Relaxed structures: Cmc21 Si2N2O(110) on R-3m Ba2PCl(0001)

3 cells of Si2N2O(110) on 4 of Ba2PCl(0001), with [001] along [2-1-10]; the film is strained by +2.8% and −4.2% in the plane and −0.4% along its normal. The learned potential PET-MAD placed the film on the substrate, for up to three pairs of terminations. DFT then relaxed up to 6 Å on each side of the interface, with the rest of the substrate held and the rest of the film rigid, and the same atoms of each slab alone.

The interface (24 Ba, 12 Cl, 48 N, 24 O, 12 P and 48 Si atoms), relaxed in r2SCAN+rVV10:
168
Lattice="2.3223 4.0223 0 -13.9337 8.0446 0 0 0 53.76" pbc="T T F"
Cl 0.068 5.323 6.691
Cl -6.899 9.345 6.691
Ba -2.21 3.953 8.407
Ba -9.177 7.975 8.407
Ba 2.219 4.08 8.558
Ba -4.748 8.102 8.558
P -2.334 6.705 10.121
P -9.3 10.728 10.121
P 0.005 2.676 10.237
P -6.962 6.698 10.237
Ba -4.603 5.333 11.835
Ba -11.569 9.355 11.835
Ba -0.044 5.386 11.865
Ba -7.011 9.408 11.865
Cl 0 0 13.935
Cl -6.967 4.022 13.935
Cl -2.322 4.022 13.935
Cl -9.289 8.045 13.935
Ba -4.645 2.681 15.971
Ba 0 2.682 15.971
Ba -11.611 6.704 15.971
Ba -6.967 6.704 15.971
P -2.322 1.341 17.656
P -9.289 5.363 17.656
P -4.645 5.363 17.656
P -11.611 9.385 17.656
Ba 0 0 19.341
Ba -6.967 4.022 19.341
Ba -2.322 4.022 19.341
Ba -9.289 8.045 19.341
Cl -4.645 2.681 21.377
Cl 0 2.682 21.377
Cl -11.611 6.704 21.377
Cl -6.967 6.704 21.377
Ba 0.009 5.356 23.228
Ba -4.727 5.467 23.415
Ba -11.531 9.348 23.51
Ba -9.28 5.423 23.618
P -2.368 4.048 24.779
P 2.309 4.023 25.072
P -6.972 4.121 25.287
P -9.196 8.048 25.357
Ba -0.142 2.749 26.576
Ba -2.284 6.662 26.618
Ba -11.622 6.761 27.03
Ba -6.85 6.801 27.106
Cl -2.456 4.055 28.218
Cl -11.82 9.574 28.161
N -5.631 8.514 29.805
N -12.592 7.325 29.918
N -1.195 5.989 30.037
Si -12.255 8.902 30.143
Si -2.991 3.489 30.212
O 0.54 1.954 30.519
O -4.13 4.65 30.523
O -8.808 7.19 30.519
Si -7.954 5.843 30.77
N -10.851 9.009 31.145
N -1.594 3.568 31.194
Si -5.524 7.579 31.203
N -6.348 6.135 31.327
Si -0.965 5.137 31.44
Si -10.245 10.582 31.39
Si -9.947 7.677 31.646
Si -0.627 2.233 31.65
Si -5.271 4.799 31.677
N -3.958 7.467 31.924
N 0.692 4.923 31.956
N -10.942 6.357 32.007
O -6.396 8.91 32.18
O -11.101 11.335 32.564
O -1.794 5.845 32.694
Si 1.358 3.773 33.048
Si -7.898 9.204 32.998
N 0.223 2.512 33.121
N -4.44 5.11 33.135
Si -3.272 6.348 33.08
N -8.994 7.904 33.087
N 1.545 4.427 34.628
N -9.977 5.76 34.587
N -3.153 7.094 34.629
Si -0.278 2.023 34.677
Si -4.936 4.673 34.703
Si -9.542 7.411 34.668
O -1.452 3.028 35.183
O -6.097 5.71 35.183
O -10.741 8.391 35.183
N 1.056 2.029 35.784
N -3.589 4.711 35.784
N -8.233 7.392 35.784
Si 1.682 3.577 36.11
Si -2.962 6.258 36.11
Si -7.607 8.94 36.11
Si -2.616 3.375 36.271
Si -7.261 6.057 36.271
Si -11.906 8.738 36.271
N -1.321 6.082 36.599
N -5.966 8.764 36.599
N -10.61 11.445 36.599
O 0.805 4.412 37.203
O -3.839 7.093 37.203
O -8.484 9.775 37.203
Si -0.66 4.928 37.703
Si -5.304 7.609 37.703
Si -9.949 10.291 37.703
N -1.826 3.696 37.765
N -6.47 6.377 37.765
N -11.115 9.059 37.765
Si -2.346 3.221 39.326
N -0.512 5.619 39.264
Si -6.99 5.903 39.326
N -5.157 8.301 39.264
Si -11.635 8.584 39.326
N -9.801 10.982 39.264
O -3.526 4.226 39.832
O -8.171 6.907 39.832
O -12.815 9.589 39.832
N -1.018 3.227 40.433
N -5.662 5.908 40.433
N -10.307 8.59 40.433
Si -0.392 4.774 40.759
Si -5.036 7.456 40.759
Si -9.681 10.137 40.759
Si -0.046 1.891 40.92
Si -4.69 4.572 40.92
Si -9.335 7.254 40.92
N 1.249 4.598 41.247
N -3.395 7.279 41.247
N -8.04 9.961 41.247
O -1.269 5.609 41.852
O -5.913 8.291 41.852
O -10.558 10.972 41.852
Si 1.911 3.44 42.345
Si -2.734 6.122 42.345
Si -7.378 8.804 42.345
N 0.758 2.199 42.408
N -3.886 4.881 42.408
N -8.531 7.562 42.408
N 2.056 4.132 43.908
N -2.589 6.813 43.908
N -7.233 9.495 43.908
Si 0.226 1.738 43.971
Si -4.419 4.42 43.971
Si -9.063 7.101 43.971
O -0.969 2.753 44.422
O -5.614 5.434 44.422
O -10.259 8.116 44.422
N -3.09 4.415 45.089
N -7.735 7.096 45.089
N -12.379 9.778 45.089
Si -2.428 5.949 45.382
Si -7.072 8.631 45.382
Si -11.717 11.312 45.382
Si -2.072 3.099 45.62
Si -6.717 5.78 45.62
Si -11.361 8.462 45.62
N -0.78 5.778 45.837
N -5.425 8.46 45.837
N -10.069 11.141 45.837
O 1.409 4.183 46.504
O -3.236 6.865 46.504
O -7.88 9.546 46.504
Si -0.168 4.429 46.626
Si -4.813 7.11 46.626
Si -9.457 9.792 46.626
N -1.253 3.331 47.064
N -5.897 6.013 47.064
N -10.542 8.695 47.064

The strained slab of Cmc21 Si2N2O(110) alone (48 N, 24 O and 48 Si atoms), relaxed in r2SCAN+rVV10:
120
Lattice="2.3223 4.0223 0 -13.9337 8.0446 0 0 0 30.24" pbc="T T F"
N -1.106 5.947 6.573
N -5.751 8.628 6.573
N -10.395 11.31 6.573
Si -3.013 3.413 6.996
Si -7.658 6.094 6.995
Si -12.302 8.776 6.995
O 0.63 1.975 7.122
O -4.014 4.656 7.122
O -8.659 7.338 7.122
N -1.534 3.55 7.779
N -6.179 6.231 7.778
N -10.823 8.913 7.779
Si -0.895 5.116 8.01
Si -5.54 7.798 8.01
Si -10.184 10.479 8.01
Si -0.565 2.211 8.247
Si -5.21 4.892 8.247
Si -9.855 7.574 8.247
N 0.761 4.892 8.536
N -3.883 7.573 8.536
N -8.528 10.255 8.536
O -1.75 5.879 9.217
O -6.394 8.56 9.217
O -11.039 11.242 9.218
N 0.249 2.509 9.723
Si 1.423 3.743 9.661
N -4.395 5.19 9.723
Si -3.222 6.425 9.661
N -9.04 7.871 9.723
Si -7.867 9.106 9.661
N 1.555 4.437 11.224
N -3.09 7.119 11.224
N -7.734 9.8 11.224
Si -0.275 2.036 11.29
Si -4.92 4.718 11.29
Si -9.564 7.399 11.29
O -1.451 3.044 11.79
O -6.095 5.726 11.79
O -10.74 8.407 11.79
N 1.057 2.045 12.39
N -3.587 4.727 12.39
N -8.232 7.408 12.39
Si 1.684 3.593 12.717
Si -2.961 6.274 12.717
Si -7.606 8.956 12.717
Si -2.615 3.391 12.878
Si -7.26 6.073 12.878
Si -11.904 8.754 12.878
N -1.32 6.098 13.205
N -5.965 8.78 13.205
N -10.609 11.461 13.205
O 0.806 4.428 13.81
O -3.838 7.109 13.81
O -8.483 9.791 13.81
Si -0.659 4.944 14.31
Si -5.303 7.625 14.31
Si -9.948 10.307 14.31
N -1.825 3.712 14.372
N -6.469 6.393 14.372
N -11.114 9.075 14.372
Si -2.344 3.237 15.933
N -0.511 5.635 15.87
Si -6.989 5.919 15.933
N -5.155 8.317 15.87
Si -11.633 8.6 15.933
N -9.8 10.998 15.87
O -3.525 4.241 16.438
O -8.169 6.923 16.438
O -12.814 9.605 16.438
N -1.016 3.243 17.039
N -5.661 5.924 17.039
N -10.306 8.606 17.039
Si -0.39 4.79 17.365
Si -5.035 7.472 17.365
Si -9.68 10.153 17.365
Si -0.044 1.907 17.526
Si -4.689 4.588 17.526
Si -9.334 7.27 17.526
N 1.251 4.614 17.854
N -3.394 7.295 17.854
N -8.039 9.977 17.854
O -1.268 5.625 18.458
O -5.912 8.307 18.458
O -10.557 10.988 18.458
N 0.76 2.215 19.015
Si 1.912 3.456 18.952
N -3.885 4.897 19.015
Si -2.732 6.138 18.952
N -8.529 7.578 19.015
Si -7.377 8.82 18.952
N 2.057 4.148 20.515
N -2.587 6.829 20.515
N -7.232 9.511 20.515
Si 0.227 1.754 20.578
Si -4.417 4.436 20.578
Si -9.062 7.117 20.578
O -0.968 2.769 21.028
O -5.613 5.45 21.028
O -10.257 8.132 21.028
N -3.089 4.431 21.695
N -7.733 7.112 21.695
N -12.378 9.794 21.695
Si -2.426 5.965 21.988
Si -7.071 8.647 21.988
Si -11.715 11.329 21.988
Si -2.071 3.115 22.226
Si -6.715 5.796 22.226
Si -11.36 8.478 22.226
N -0.779 5.794 22.443
N -5.423 8.476 22.443
N -10.068 11.157 22.443
O 1.41 4.199 23.11
O -3.234 6.881 23.11
O -7.879 9.562 23.11
Si -0.167 4.445 23.232
Si -4.811 7.126 23.232
Si -9.456 9.808 23.232
N -1.251 3.347 23.67
N -5.896 6.029 23.67
N -10.54 8.711 23.67
